Relaxed point defects in FeGe (P6/mmm)

Each is one defect in a periodic cell, named by the atoms that it adds and removes. Nearby atoms may have rearranged, and its site needn't be the most stable one. Unless it was free, the lattice is the bulk crystal's, which may come from another functional.

As in place of one Fe atom (AsFe23Ge24, net moment 1.6 μB), relaxed in r2SCAN:
48
Lattice="2.493 -4.318 -8.1741 2.493 -4.318 8.1741 -9.972 0 0" pbc="T T T"
As -4.98 -4.315 -7.519
Ge -7.476 -4.319 -4.173
Fe -4.981 -4.315 -4.243
Ge -2.486 -4.311 -4.174
Fe -3.714 -6.459 -4.062
Fe -1.228 -6.452 -4.115
Fe 1.242 -6.472 -4.083
Fe 0.005 -4.315 -4.135
Fe -6.248 -2.172 -4.062
Fe -1.232 -2.158 -4.083
Fe 1.238 -2.178 -4.115
Fe 3.722 -6.479 -4.026
Fe -3.712 -2.151 -4.026
Ge -2.476 -7.08 -2.076
Ge -4.97 -5.679 -2.075
Ge 0.003 -5.695 -2.066
Ge -4.991 -2.951 -2.075
Ge 0.008 -2.935 -2.066
Ge -7.485 -1.55 -2.076
Ge 2.489 -7.123 -2.029
Ge -2.479 -1.508 -2.029
Fe -6.201 -6.471 -0.006
Fe -3.731 -6.482 -0.037
Fe -1.245 -6.474 -0.039
Fe 1.229 -6.47 -0.011
Ge -7.473 -4.324 -0.035
Fe -4.981 -4.315 -0.019
Ge -2.489 -4.306 -0.036
Fe 0.005 -4.315 -0.004
Fe -8.716 -2.155 -0.04
Fe -3.76 -2.159 -0.006
Fe -1.219 -2.16 -0.011
Fe -6.231 -2.149 -0.037
Ge 2.496 -7.206 2.008
Ge -2.485 -1.424 2.008
Ge -2.472 -6.62 2.138
Ge -5.044 -5.706 2.059
Ge 0.086 -5.73 2.058
Ge -4.917 -2.924 2.059
Ge -0.076 -2.9 2.058
Ge -7.49 -2.011 2.138
Fe 0.005 -4.315 4.135
Fe -4.981 -4.315 4.174
Ge -7.454 -4.321 4.75
Ge -2.508 -4.309 4.751
Ge -2.441 -4.318 7.424
Ge 2.452 -4.312 7.424
Fe 0.005 -4.315 8.144

As in place of one Ge atom (AsFe24Ge23, net moment 1.8 μB), relaxed in r2SCAN:
48
Lattice="2.493 -4.318 -8.1741 2.493 -4.318 8.1741 -9.972 0 0" pbc="T T T"
Fe -6.227 -6.474 -4.085
Fe -3.733 -6.475 -4.077
Fe -1.241 -6.474 -4.085
Ge -7.474 -4.315 -4.145
Fe -4.98 -4.314 -4.093
Ge -2.488 -4.315 -4.086
Fe 0.005 -4.317 -4.093
Fe -1.243 -2.155 -4.077
Ge -2.48 -7.19 -2.044
Ge 2.489 -7.182 -2.047
Ge 0.012 -5.751 -2.047
Ge -4.986 -5.741 -2.047
Ge -4.987 -2.879 -2.047
Ge 0.01 -2.89 -2.047
Ge -7.465 -1.448 -2.047
Ge -2.495 -1.441 -2.044
As -4.981 -8.633 -0.002
Fe -2.478 -8.634 0.002
Ge 0.005 -8.633 0.003
Fe 2.488 -8.632 0.002
Fe -6.233 -6.465 0.002
Fe -3.73 -6.465 0.002
Fe -1.237 -6.472 0.002
Fe 1.248 -6.472 0.002
Ge -7.474 -4.315 0.003
Fe -4.98 -4.312 0.002
Ge -2.488 -4.315 0.003
Fe 0.005 -4.319 0.002
Fe -8.715 -2.165 0.002
Fe -6.224 -2.157 0.002
Fe -3.739 -2.159 0.002
Fe -1.246 -2.166 0.002
Ge -2.481 -7.19 2.048
Ge -2.495 -1.441 2.048
Ge 2.489 -7.183 2.051
Ge 0.011 -5.751 2.05
Ge -4.986 -5.741 2.051
Ge -4.987 -2.879 2.05
Ge 0.01 -2.889 2.051
Ge -7.465 -1.447 2.051
Fe -6.227 -6.474 4.089
Fe -3.733 -6.474 4.081
Fe -1.241 -6.474 4.089
Fe -4.98 -4.313 4.097
Ge -2.488 -4.315 4.088
Fe 0.005 -4.317 4.097
Fe -1.243 -2.156 4.081
Ge -7.474 -4.315 4.153
